Relaxed structures from a DFT study of interstitial H at the coincidence interface of C54 TiSi2(001) with Si-terminated 3C-SiC(111)

They can include metastable forms and reference structures, such as a clean host or a free molecule. Learned potentials proposed many of the starting structures, and made any amorphous part.

A periodic cell (C28HSi70Ti21), relaxed in r2SCAN with the first 23 atoms held:
120
Lattice="7.1153 4.1324 0 -7.1577 4.1324 0 -0.29 -1.2874 25.1803" pbc="T T T"
Si -1.06 2.913 21.237
Si 0.956 5.28 21.221
Si -0.024 -0.039 21.256
Si 2.013 2.316 21.264
Si -4.133 3.515 21.3
Si 4.022 4.667 21.301
Si -2.12 5.855 21.264
C 3.356 1.147 21.791
C 0.277 1.771 21.862
C -2.76 2.281 21.937
C -5.852 2.922 21.937
C 5.426 3.492 21.93
C 2.333 4.121 21.936
C -0.731 4.649 21.858
Ti -1.344 1.059 23.666
Si -1.376 4.418 23.725
Si 1.046 -0.406 23.824
Si 0.933 2.021 23.757
Si 5.71 2.688 23.832
Si -3.173 2.805 23.844
Si 2.775 3.618 23.831
Ti 0.907 5.341 23.764
Ti 3.352 1.139 23.972
Ti 0.061 4.494 0.62
Si -2.324 3.002 0.74
Ti -4.608 4.468 0.741
Ti 4.746 4.511 0.737
Si 0.122 1.755 0.774
Si 2.48 5.963 0.755
Si 0.006 7.233 0.798
Si 2.392 3.073 0.891
Si -2.271 5.921 0.892
Ti 0.089 0.36 2.916
Si -2.243 1.739 2.913
Si 2.478 1.723 2.918
Si -4.733 3.105 2.912
Si 0.027 3.11 2.856
Si 4.809 3.134 2.923
Ti -2.311 4.46 2.907
Ti 2.436 4.523 2.921
Si 0.097 5.87 2.868
Si -1.13 1.024 5.021
Ti -3.485 2.441 5.034
Ti 1.258 2.429 5.015
Si -5.837 3.797 5.035
Si -1.073 3.849 5.023
Si 3.653 3.812 5.042
Si -3.531 5.174 5.044
Ti -1.129 6.551 5.027
Si 1.209 5.171 5.054
Si 1.264 0.995 7.124
Ti -1.127 2.431 7.108
Si 1.285 3.813 7.144
Si 6.057 3.828 7.145
Si 3.596 5.175 7.137
Ti 3.647 2.438 7.193
Si -3.494 3.843 7.179
Si -1.202 5.169 7.185
Ti 1.214 6.563 7.228
Si 0.197 1.842 9.109
Si -2.328 3.05 9.24
Ti 4.816 4.489 9.226
Ti 0.087 4.487 9.281
Si 2.49 5.832 9.301
Si 2.399 3.092 9.358
Ti -4.712 4.488 9.388
Si -2.313 5.936 9.399
Si -0.121 7.194 9.422
Si 0.438 0.575 11.177
Si -0.173 3.018 11.308
Si -2.52 1.615 11.37
Si 3.028 1.964 11.442
Ti -2.304 4.346 11.4
Si -4.485 2.972 11.497
Si 0.039 5.702 11.5
Ti 2.29 4.455 11.565
Ti 5.359 3.313 11.77
H 1.025 3.317 12.274
Si 0.01 -0.048 13.691
Si 2.074 2.273 13.692
Si -1.064 2.964 13.714
Si 4.068 4.732 13.694
Si -2.107 5.742 13.737
Si -4.132 3.488 13.778
Si 0.932 5.319 13.777
C 0.318 1.738 14.287
C 5.397 3.464 14.252
C 2.351 4.101 14.275
C -2.739 2.332 14.385
C -5.83 2.923 14.41
C -0.705 4.674 14.442
C -3.793 5.242 14.44
Si 0.314 1.728 16.215
Si 5.395 3.487 16.197
Si 2.339 4.096 16.213
Si -2.75 2.319 16.261
Si -5.827 2.917 16.276
Si -0.727 4.676 16.293
Si -3.792 5.262 16.289
C -1.386 1.124 16.833
C 3.701 2.921 16.845
C 1.663 0.552 16.886
C -4.454 1.722 16.862
C 0.647 3.494 16.853
C -2.428 4.085 16.899
C -0.409 6.458 16.872
Si -1.392 1.129 18.74
Si 0.635 3.489 18.743
Si 1.669 0.553 18.771
Si -4.446 1.723 18.756
Si 3.699 2.916 18.75
Si -2.438 4.088 18.773
Si -0.413 6.464 18.753
C -0.029 -0.035 19.375
C 1.993 2.337 19.366
C -1.077 2.898 19.354
C -4.134 3.479 19.39
C 4.032 4.674 19.392
C 0.961 5.271 19.358
C -2.093 5.87 19.369

A periodic cell (C28HSi70Ti21), relaxed in r2SCAN with the first 23 atoms held:
120
Lattice="7.1153 4.1324 0 -7.1577 4.1324 0 -0.29 -1.2874 25.1803" pbc="T T T"
Si -1.06 2.913 21.237
Si 0.956 5.28 21.221
Si -0.024 -0.039 21.256
Si 2.013 2.316 21.264
Si -4.133 3.515 21.3
Si 4.022 4.667 21.301
Si -2.12 5.855 21.264
C 3.356 1.147 21.791
C 0.277 1.771 21.862
C -2.76 2.281 21.937
C -5.852 2.922 21.937
C 5.426 3.492 21.93
C 2.333 4.121 21.936
C -0.731 4.649 21.858
Ti -1.344 1.059 23.666
Si -1.376 4.418 23.725
Si 1.046 -0.406 23.824
Si 0.933 2.021 23.757
Si 5.71 2.688 23.832
Si -3.173 2.805 23.844
Si 2.775 3.618 23.831
Ti 0.907 5.341 23.764
Ti 3.352 1.139 23.972
Ti 0.069 4.495 0.619
Si -2.317 3.003 0.74
Ti -4.602 4.467 0.739
Ti 4.752 4.511 0.737
Si 0.127 1.754 0.772
Si 2.487 5.965 0.754
Si 0.013 7.234 0.797
Si 2.399 3.071 0.89
Si -2.264 5.92 0.888
Ti 0.114 0.358 2.914
Si -2.222 1.739 2.91
Si 2.503 1.721 2.916
Si -4.709 3.103 2.915
Si 0.053 3.108 2.853
Si 4.831 3.131 2.92
Ti -2.289 4.46 2.903
Ti 2.459 4.521 2.917
Si 0.121 5.869 2.862
Si -1.105 1.02 5.019
Ti -3.457 2.437 5.037
Ti 1.285 2.422 5.015
Si -5.809 3.797 5.038
Si -1.047 3.848 5.014
Si 3.682 3.81 5.04
Si -3.5 5.17 5.044
Si 1.238 5.174 5.046
Ti -1.1 6.553 5.019
Si 1.309 0.99 7.138
Ti -1.085 2.433 7.096
Si 1.34 3.816 7.122
Si 6.106 3.826 7.142
Si 3.647 5.167 7.144
Ti 3.696 2.435 7.191
Si -3.45 3.838 7.183
Si -1.157 5.166 7.159
Ti 1.26 6.551 7.226
Si 0.23 1.886 9.101
Si -2.273 3.045 9.233
Ti 0.155 4.481 9.245
Ti 4.881 4.49 9.232
Si 2.452 3.104 9.346
Si 2.551 5.827 9.32
Ti -4.654 4.488 9.396
Si -2.24 5.929 9.386
Si -0.058 7.17 9.42
Si 0.414 0.642 11.071
Si -2.455 1.642 11.373
Si 3.137 2.002 11.402
Si 0.088 3.087 11.377
Ti -2.215 4.34 11.378
Si -4.419 2.973 11.499
Si 0.082 5.557 11.484
Ti 2.382 4.423 11.626
Ti 5.466 3.317 11.788
H -0.124 6.952 12.452
Si -0.015 -0.042 13.743
Si 2.035 2.311 13.653
Si -1.066 2.959 13.687
Si 4.066 4.743 13.708
Si -2.138 5.749 13.744
Si -4.145 3.486 13.774
Si 0.925 5.301 13.793
C 0.307 1.742 14.292
C 5.37 3.474 14.285
C 2.337 4.111 14.27
C -2.746 2.34 14.392
C -5.841 2.919 14.419
C -0.727 4.678 14.436
C -3.832 5.257 14.412
Si 0.303 1.731 16.221
Si 5.379 3.491 16.214
Si 2.328 4.097 16.214
Si -2.76 2.324 16.261
Si -5.836 2.916 16.283
Si -0.745 4.68 16.289
Si -3.814 5.27 16.275
C -1.396 1.129 16.84
C 3.685 2.921 16.847
C 1.651 0.553 16.887
C -4.463 1.722 16.864
C 0.633 3.499 16.85
C -2.446 4.093 16.892
C -0.421 6.46 16.876
Si -1.399 1.132 18.743
Si 0.627 3.491 18.742
Si 1.663 0.555 18.772
Si -4.452 1.723 18.758
Si 3.689 2.916 18.753
Si -2.447 4.092 18.77
Si -0.419 6.465 18.756
C -0.035 -0.034 19.375
C 1.985 2.338 19.367
C -1.084 2.902 19.352
C -4.14 3.48 19.39
C 4.027 4.675 19.392
C 0.956 5.272 19.359
C -2.1 5.872 19.369

A periodic cell (C28HSi70Ti21), relaxed in r2SCAN with the first 23 atoms held:
120
Lattice="7.1153 4.1324 0 -7.1577 4.1324 0 -0.29 -1.2874 25.1803" pbc="T T T"
Si -1.06 2.913 21.237
Si 0.956 5.28 21.221
Si -0.024 -0.039 21.256
Si 2.013 2.316 21.264
Si -4.133 3.515 21.3
Si 4.022 4.667 21.301
Si -2.12 5.855 21.264
C 3.356 1.147 21.791
C 0.277 1.771 21.862
C -2.76 2.281 21.937
C -5.852 2.922 21.937
C 5.426 3.492 21.93
C 2.333 4.121 21.936
C -0.731 4.649 21.858
Ti -1.344 1.059 23.666
Si -1.376 4.418 23.725
Si 1.046 -0.406 23.824
Si 0.933 2.021 23.757
Si 5.71 2.688 23.832
Si -3.173 2.805 23.844
Si 2.775 3.618 23.831
Ti 0.907 5.341 23.764
Ti 3.352 1.139 23.972
Ti 0.064 4.492 0.621
Si -2.322 3 0.741
Ti -4.606 4.465 0.742
Ti 4.749 4.508 0.74
Si 0.124 1.752 0.775
Si 2.483 5.962 0.755
Si 0.009 7.232 0.798
Si 2.395 3.068 0.892
Si -2.268 5.918 0.891
Ti 0.102 0.355 2.917
Si -2.233 1.737 2.916
Si 2.492 1.72 2.921
Si -4.72 3.098 2.916
Si 0.04 3.105 2.857
Si 4.82 3.127 2.923
Ti -2.3 4.458 2.907
Ti 2.448 4.518 2.918
Si 0.109 5.867 2.866
Si -1.12 1.011 5.023
Ti -3.473 2.433 5.047
Ti 1.27 2.417 5.023
Si -5.822 3.792 5.038
Si -1.064 3.842 5.016
Si 3.667 3.805 5.044
Si 1.224 5.165 5.045
Ti -1.115 6.548 5.026
Si -3.518 5.165 5.05
Si 1.289 0.975 7.143
Ti -1.109 2.429 7.096
Si 1.315 3.815 7.131
Si 3.633 5.158 7.147
Ti 3.675 2.428 7.201
Si -3.469 3.836 7.201
Si 6.091 3.817 7.154
Si -1.179 5.157 7.164
Ti 1.246 6.541 7.221
Si 0.215 1.912 9.084
Si -2.291 3.037 9.246
Ti 4.864 4.477 9.243
Ti 0.113 4.491 9.269
Si 2.516 5.795 9.316
Si 2.417 3.092 9.355
Si -2.252 5.923 9.396
Si -0.053 7.149 9.412
Ti -4.709 4.487 9.464
Si 0.091 0.709 11.07
H 1.73 0.631 11.191
Si -2.42 1.617 11.395
Si 3.197 2.036 11.401
Si 0.058 3.135 11.404
Ti -2.233 4.325 11.399
Si -4.38 2.876 11.509
Si 0.112 5.672 11.505
Ti 2.387 4.401 11.633
Ti 5.42 3.312 11.82
Si 0 -0.044 13.709
Si 2.036 2.322 13.659
Si -1.057 2.975 13.7
Si 4.075 4.742 13.714
Si -2.119 5.739 13.74
Si -4.135 3.487 13.776
Si 0.916 5.322 13.78
C 0.311 1.743 14.29
C 5.39 3.465 14.268
C 2.338 4.122 14.265
C -2.738 2.342 14.394
C -5.834 2.927 14.409
C -3.822 5.263 14.406
C -0.716 4.681 14.453
Si 0.309 1.732 16.216
Si 5.392 3.491 16.204
Si 2.332 4.102 16.211
Si -2.753 2.326 16.264
Si -5.83 2.921 16.276
Si -0.735 4.683 16.296
Si -3.807 5.273 16.272
C -1.39 1.129 16.836
C 3.693 2.925 16.84
C 1.658 0.556 16.884
C -4.458 1.726 16.862
C 0.641 3.499 16.852
C -2.44 4.095 16.892
C -0.412 6.463 16.876
Si -1.395 1.132 18.741
Si 3.694 2.918 18.749
Si 0.631 3.491 18.742
Si 1.667 0.556 18.77
Si -4.449 1.725 18.756
Si -2.444 4.093 18.77
Si -0.415 6.467 18.755
C -0.031 -0.032 19.376
C 1.99 2.339 19.366
C -1.081 2.903 19.351
C -4.137 3.481 19.39
C 4.029 4.676 19.391
C 0.959 5.273 19.359
C -2.096 5.874 19.368

A periodic cell (C28HSi70Ti21), relaxed in r2SCAN with the first 23 atoms held:
120
Lattice="7.1153 4.1324 0 -7.1577 4.1324 0 -0.29 -1.2874 25.1803" pbc="T T T"
Si -1.06 2.913 21.237
Si 0.956 5.28 21.221
Si -0.024 -0.039 21.256
Si 2.013 2.316 21.264
Si -4.133 3.515 21.3
Si 4.022 4.667 21.301
Si -2.12 5.855 21.264
C 3.356 1.147 21.791
C 0.277 1.771 21.862
C -2.76 2.281 21.937
C -5.852 2.922 21.937
C 5.426 3.492 21.93
C 2.333 4.121 21.936
C -0.731 4.649 21.858
Ti -1.344 1.059 23.666
Si -1.376 4.418 23.725
Si 1.046 -0.406 23.824
Si 0.933 2.021 23.757
Si 5.71 2.688 23.832
Si -3.173 2.805 23.844
Si 2.775 3.618 23.831
Ti 0.907 5.341 23.764
Ti 3.352 1.139 23.972
Ti 0.045 4.483 0.615
Si -2.339 2.994 0.735
Ti -4.622 4.46 0.739
Ti 4.73 4.504 0.73
Si 0.106 1.748 0.772
Si 2.464 5.956 0.755
Si -0.008 7.225 0.791
Si 2.377 3.065 0.887
Si -2.286 5.913 0.889
Si -0.011 3.102 2.848
Ti 0.051 0.349 2.909
Si -2.289 1.731 2.904
Si 2.437 1.716 2.916
Si -4.779 3.097 2.909
Si 4.766 3.127 2.912
Ti -2.354 4.453 2.899
Ti 2.393 4.515 2.914
Si 0.06 5.861 2.861
Si -1.18 1.015 5.002
Ti -3.536 2.428 5.026
Ti 1.204 2.415 5.011
Si -5.887 3.792 5.045
Si -1.126 3.836 5.008
Si 3.602 3.796 5.031
Si -3.585 5.158 5.042
Ti -1.179 6.535 5.007
Si 1.156 5.158 5.05
Si 1.173 1.001 7.146
Ti -1.191 2.426 7.082
Si 5.975 3.823 7.101
Si 3.51 5.16 7.116
Ti 3.579 2.424 7.188
Si -3.562 3.82 7.183
Si 1.202 3.788 7.152
Si -1.259 5.153 7.165
Ti 1.132 6.54 7.235
Si 0.012 1.708 9.149
Si -2.402 3.006 9.231
Ti 4.705 4.451 9.191
Ti -0.005 4.445 9.288
Si 2.43 5.804 9.31
Si 2.273 3.023 9.357
Ti -4.77 4.443 9.392
Si -2.355 5.909 9.361
Si -0.181 7.348 9.374
Si -2.389 1.568 11.343
Si 0.711 -0.021 11.429
Si 3.081 1.957 11.378
Ti -2.234 4.341 11.385
H 0.357 1.639 11.545
Si -4.385 2.904 11.513
Si 0.044 3.193 11.454
Si 0.171 5.679 11.533
Ti 2.392 4.384 11.615
Ti 5.387 3.223 11.72
Si 0.08 -0.052 13.744
Si 2.074 2.304 13.668
Si -1.006 2.963 13.724
Si 4.115 4.733 13.686
Si -2.079 5.744 13.74
Si -4.083 3.486 13.782
Si 0.953 5.307 13.799
C 5.446 3.464 14.248
C 0.352 1.737 14.312
C 2.382 4.109 14.267
C -2.692 2.331 14.387
C -5.779 2.904 14.441
C -3.781 5.259 14.416
C -0.689 4.674 14.462
Si 0.338 1.728 16.23
Si 5.422 3.485 16.203
Si 2.362 4.094 16.211
Si -2.723 2.317 16.261
Si -5.795 2.907 16.295
Si -0.712 4.677 16.303
Si -3.779 5.266 16.277
C -1.364 1.122 16.841
C 3.722 2.919 16.841
C 1.685 0.549 16.892
C -4.426 1.714 16.87
C 0.667 3.495 16.857
C -2.417 4.086 16.896
C -0.387 6.457 16.881
Si -1.38 1.128 18.744
Si 0.647 3.489 18.745
Si 1.683 0.553 18.775
Si -4.431 1.719 18.761
Si 3.711 2.914 18.75
Si -2.43 4.088 18.772
Si -0.401 6.464 18.759
C -0.018 -0.035 19.378
C 2.004 2.337 19.367
C -1.068 2.899 19.353
C -4.124 3.477 19.393
C 4.044 4.671 19.395
C 0.973 5.27 19.36
C -2.084 5.87 19.369

A slab (C28HSi70Ti21), relaxed in r2SCAN with the first 23 atoms held:
120
Lattice="7.1153 4.1324 0 -7.1577 4.1324 0 0 0 36.32" pbc="T T F"
Si 2.013 2.316 14.02
Si -1.06 2.913 13.993
Si 0.956 5.28 13.977
Si -2.12 5.855 14.02
Si -0.066 8.226 14.012
Si -4.133 3.515 14.056
Si 4.022 4.667 14.057
C -3.802 5.279 14.547
C 0.277 1.771 14.618
C -0.731 4.649 14.614
C -2.76 2.281 14.693
C 5.426 3.492 14.686
C 2.333 4.121 14.692
C 1.263 7.054 14.693
Ti -1.344 1.059 16.422
Si 0.933 2.021 16.514
Si -1.376 4.418 16.481
Ti 0.907 5.341 16.52
Si -3.173 2.805 16.6
Si 2.775 3.618 16.587
Si -6.112 3.726 16.58
Si -1.448 6.82 16.588
Ti -3.806 5.271 16.728
H -4.114 3.502 4.989
Si 2.007 2.314 6.506
Si -1.058 2.916 6.51
Si -4.116 3.5 6.475
Si 4.033 4.682 6.503
Si 0.97 5.273 6.51
Si -2.09 5.854 6.506
Si -0.058 8.225 6.507
C 0.304 1.732 7.106
C -2.76 2.325 7.1
C 5.397 3.496 7.095
C 2.333 4.089 7.1
C -0.727 4.683 7.113
C -3.79 5.262 7.102
C 1.31 7.046 7.103
Si 0.304 1.728 9.003
Si -2.755 2.319 8.996
Si 5.393 3.498 8.994
Si 2.331 4.09 8.998
Si -0.733 4.682 9.004
Si -3.791 5.273 8.997
Si 1.302 7.042 8.999
C -1.396 1.135 9.614
C 3.695 2.911 9.615
C 0.629 3.503 9.616
C -2.432 4.091 9.62
C -5.487 4.681 9.623
C 2.664 5.856 9.621
C -0.396 6.455 9.613
Si -1.399 1.135 11.505
Si 3.695 2.908 11.51
Si 0.625 3.494 11.501
Si -2.439 4.093 11.512
Si -5.484 4.683 11.516
Si 2.671 5.859 11.512
Si -0.405 6.46 11.5
C 1.987 2.336 12.121
C -1.083 2.905 12.113
C -4.131 3.482 12.143
C 0.964 5.272 12.117
C -2.089 5.87 12.121
C -0.07 8.23 12.125
C 4.029 4.671 12.152
Ti -0.23 3.203 18.558
Si -0.166 0.467 18.717
Si -2.611 1.713 18.68
Ti -4.9 3.178 18.683
Ti 4.454 3.22 18.679
Si 2.184 4.674 18.694
Si -0.289 5.94 18.738
Si 2.101 1.777 18.828
Si -2.561 4.631 18.83
Si -0.264 1.815 20.802
Ti -2.6 3.167 20.85
Si -0.194 4.581 20.807
Ti 2.148 3.231 20.854
Si -4.971 4.565 20.863
Si 4.581 4.583 20.863
Si 2.09 5.944 20.858
Si -2.636 5.97 20.865
Ti -0.246 7.335 20.861
Ti 0.969 1.139 22.968
Si -1.363 2.541 22.977
Si 3.364 2.523 22.975
Si -3.822 3.868 22.985
Si 0.917 3.871 22.977
Si 5.688 3.87 22.978
Ti -1.418 5.256 22.973
Ti 3.334 5.27 22.99
Si 0.988 6.659 22.976
Ti -1.407 1.126 25.099
Si -3.754 2.537 25.135
Si 0.979 2.548 25.098
Si -6.2 3.854 25.095
Si -1.467 3.858 25.126
Si 3.318 3.867 25.091
Ti -3.788 5.274 25.106
Ti 0.938 5.271 25.115
Si -1.384 6.649 25.114
Si -0.078 0.599 27.163
Si 2.104 1.796 27.225
Ti 4.486 3.133 27.208
Si 2.124 4.553 27.214
Si -2.597 1.73 27.264
Ti -4.97 3.205 27.316
Ti -0.241 3.207 27.298
Si -2.606 4.584 27.293
Si -0.329 5.882 27.256
Si 0.171 7.459 29.083
Si -4.216 4.895 29.257
Si 2.443 5.723 29.261
Ti -2.443 3.018 29.392
Ti 2.238 3.196 29.377
Ti -1.846 5.941 29.421
Si -0.097 1.802 29.496
Si 4.678 4.487 29.455
Si -0.057 4.171 29.823

A slab (C28HSi70Ti21, net moment 1 μB), relaxed in r2SCAN with the first 23 atoms held:
120
Lattice="7.1153 4.1324 0 -7.1577 4.1324 0 0 0 36.32" pbc="T T F"
Si 2.013 2.316 14.02
Si -1.06 2.913 13.993
Si 0.956 5.28 13.977
Si -2.12 5.855 14.02
Si -0.066 8.226 14.012
Si -4.133 3.515 14.056
Si 4.022 4.667 14.057
C -3.802 5.279 14.547
C 0.277 1.771 14.618
C -0.731 4.649 14.614
C -2.76 2.281 14.693
C 5.426 3.492 14.686
C 2.333 4.121 14.692
C 1.263 7.054 14.693
Ti -1.344 1.059 16.422
Si 0.933 2.021 16.514
Si -1.376 4.418 16.481
Ti 0.907 5.341 16.52
Si -3.173 2.805 16.6
Si 2.775 3.618 16.587
Si -6.112 3.726 16.58
Si -1.448 6.82 16.588
Ti -3.806 5.271 16.728
Si 2.006 2.318 6.502
Si -1.057 2.916 6.504
Si -4.112 3.499 6.499
Si 4.035 4.677 6.501
Si 0.969 5.273 6.504
Si -2.089 5.854 6.5
Si -0.063 8.226 6.503
C 0.304 1.733 7.103
C -2.753 2.316 7.102
C 5.397 3.494 7.097
C 2.332 4.092 7.099
C -0.728 4.682 7.11
C -3.79 5.271 7.101
C 1.302 7.046 7.101
Si 0.304 1.729 9.001
Si -2.756 2.318 8.999
Si 5.394 3.498 8.995
Si 2.331 4.09 8.997
Si -0.733 4.682 9.002
Si -3.792 5.273 8.999
Si 1.302 7.044 8.999
C -1.395 1.134 9.616
C 3.695 2.912 9.617
C 0.629 3.503 9.614
C -2.433 4.091 9.619
C -5.487 4.682 9.621
C 2.664 5.857 9.62
C -0.396 6.454 9.614
Si -1.398 1.134 11.506
Si 3.695 2.909 11.51
Si 0.625 3.494 11.5
Si -2.439 4.093 11.511
Si -5.484 4.683 11.516
Si 2.671 5.859 11.511
Si -0.405 6.46 11.501
C 1.986 2.336 12.121
C -1.083 2.905 12.113
C -4.131 3.482 12.143
C 0.964 5.272 12.117
C -2.089 5.87 12.121
C -0.07 8.229 12.126
C 4.029 4.672 12.152
Ti -0.231 3.202 18.558
Si -0.166 0.466 18.716
Si -2.612 1.713 18.68
Ti -4.9 3.178 18.683
Ti 4.454 3.221 18.678
Si 2.184 4.674 18.694
Si -0.289 5.94 18.739
Si 2.099 1.778 18.828
Si -2.562 4.631 18.831
Si -0.266 1.815 20.802
Si -0.193 4.58 20.807
Ti -2.6 3.168 20.85
Ti 2.147 3.231 20.857
Si -4.972 4.564 20.863
Si 4.582 4.583 20.862
Si 2.089 5.945 20.858
Si -2.636 5.972 20.865
Ti -0.246 7.336 20.861
Ti 0.966 1.136 22.966
Si -1.365 2.542 22.976
Si 3.362 2.517 22.976
Si -3.823 3.869 22.988
Si 0.919 3.871 22.981
Si 5.687 3.869 22.978
Ti -1.418 5.256 22.971
Ti 3.335 5.272 22.988
Si 0.986 6.657 22.978
Ti -1.415 1.131 25.096
Si -3.761 2.537 25.134
Si 0.983 2.539 25.095
Si -6.2 3.853 25.094
Si -1.475 3.866 25.127
Si 3.321 3.862 25.082
Ti -3.791 5.273 25.116
Ti 0.932 5.27 25.122
Si -1.379 6.647 25.109
Si -0.112 0.584 27.161
Si 2.063 1.754 27.221
Ti 4.525 3.185 27.194
Si 2.136 4.528 27.201
Si -2.614 1.75 27.268
Ti -4.989 3.191 27.312
Ti -0.238 3.193 27.274
Si -2.612 4.568 27.305
Si -0.354 5.864 27.274
H 3.723 2.319 28.607
Si 0.129 7.455 29.079
Si 2.494 5.683 29.254
Ti -2.471 3.045 29.404
Ti 2.224 3.147 29.358
Si -4.395 4.744 29.385
Si -0.138 1.822 29.491
Ti -1.939 5.978 29.478
Si 4.703 4.494 29.562
Si -0.083 4.199 29.777

A slab (C28HSi70Ti21, net moment 1 μB), relaxed in r2SCAN with the first 23 atoms held:
120
Lattice="7.1153 4.1324 0 -7.1577 4.1324 0 0 0 36.32" pbc="T T F"
Si 2.013 2.316 14.02
Si -1.06 2.913 13.993
Si 0.956 5.28 13.977
Si -2.12 5.855 14.02
Si -0.066 8.226 14.012
Si -4.133 3.515 14.056
Si 4.022 4.667 14.057
C -3.802 5.279 14.547
C 0.277 1.771 14.618
C -0.731 4.649 14.614
C -2.76 2.281 14.693
C 5.426 3.492 14.686
C 2.333 4.121 14.692
C 1.263 7.054 14.693
Ti -1.344 1.059 16.422
Si 0.933 2.021 16.514
Si -1.376 4.418 16.481
Ti 0.907 5.341 16.52
Si -3.173 2.805 16.6
Si 2.775 3.618 16.587
Si -6.112 3.726 16.58
Si -1.448 6.82 16.588
Ti -3.806 5.271 16.728
Si 2.006 2.318 6.502
Si -1.057 2.916 6.504
Si -4.112 3.499 6.5
Si 4.035 4.677 6.502
Si 0.969 5.273 6.504
Si -2.089 5.854 6.5
Si -0.063 8.226 6.503
C 0.304 1.733 7.103
C -2.753 2.316 7.102
C 5.397 3.494 7.097
C 2.332 4.092 7.099
C -0.728 4.682 7.11
C -3.79 5.271 7.101
C 1.302 7.046 7.101
Si 0.304 1.729 9.001
Si -2.756 2.318 8.999
Si 5.394 3.498 8.995
Si 2.331 4.09 8.997
Si -0.733 4.682 9.002
Si -3.791 5.273 8.999
Si 1.302 7.043 9
C -1.395 1.134 9.616
C 3.695 2.912 9.617
C 0.629 3.502 9.614
C -2.433 4.091 9.619
C -5.487 4.682 9.621
C 2.664 5.857 9.62
C -0.396 6.454 9.614
Si -1.398 1.134 11.506
Si 3.695 2.909 11.511
Si 0.625 3.494 11.5
Si -2.439 4.093 11.512
Si -5.484 4.683 11.516
Si 2.671 5.859 11.511
Si -0.405 6.46 11.501
C 1.986 2.336 12.121
C -1.083 2.905 12.113
C -4.131 3.482 12.143
C 0.964 5.272 12.117
C -2.089 5.87 12.121
C -0.07 8.229 12.126
C 4.029 4.672 12.152
Ti -0.23 3.203 18.558
Si -0.165 0.466 18.717
Si -2.612 1.712 18.679
Ti -4.899 3.178 18.684
Ti 4.455 3.221 18.679
Si 2.185 4.675 18.694
Si -0.288 5.941 18.74
Si 2.1 1.779 18.828
Si -2.56 4.633 18.83
Si -0.263 1.814 20.803
Ti -2.598 3.168 20.846
Si -0.191 4.582 20.808
Ti 2.149 3.232 20.856
Si -4.971 4.566 20.863
Si 4.583 4.585 20.863
Si 2.093 5.944 20.86
Si -2.635 5.972 20.866
Ti -0.243 7.335 20.863
Ti 0.969 1.137 22.97
Si -1.361 2.548 22.973
Si 3.366 2.526 22.977
Si -3.82 3.872 22.979
Si 0.922 3.872 22.984
Si 5.688 3.867 22.977
Ti -1.417 5.259 22.975
Ti 3.338 5.271 22.995
Si 0.991 6.655 22.981
Ti -1.397 1.129 25.082
Si -3.765 2.542 25.135
Si 0.989 2.544 25.096
Si -6.194 3.845 25.102
Si -1.475 3.862 25.122
Si 3.329 3.867 25.097
Ti -3.783 5.27 25.107
Ti 0.937 5.27 25.128
Si -1.378 6.655 25.126
Si -0.079 0.597 27.151
Si -2.599 1.782 27.207
Si 2.112 1.789 27.221
Ti 4.497 3.163 27.234
Si 2.127 4.543 27.222
Ti -4.972 3.198 27.339
Ti -0.241 3.194 27.283
Si -2.61 4.603 27.314
Si -0.357 5.867 27.283
Si 0.15 7.46 29.073
Si -4.232 4.894 29.274
Si 2.428 5.688 29.306
Ti -2.476 3.015 29.365
Ti 2.172 3.176 29.36
Si 4.686 4.503 29.427
Si -0.134 1.805 29.491
Ti -1.921 6.022 29.514
Si -0.11 4.205 29.788
H 4.736 3.47 30.694
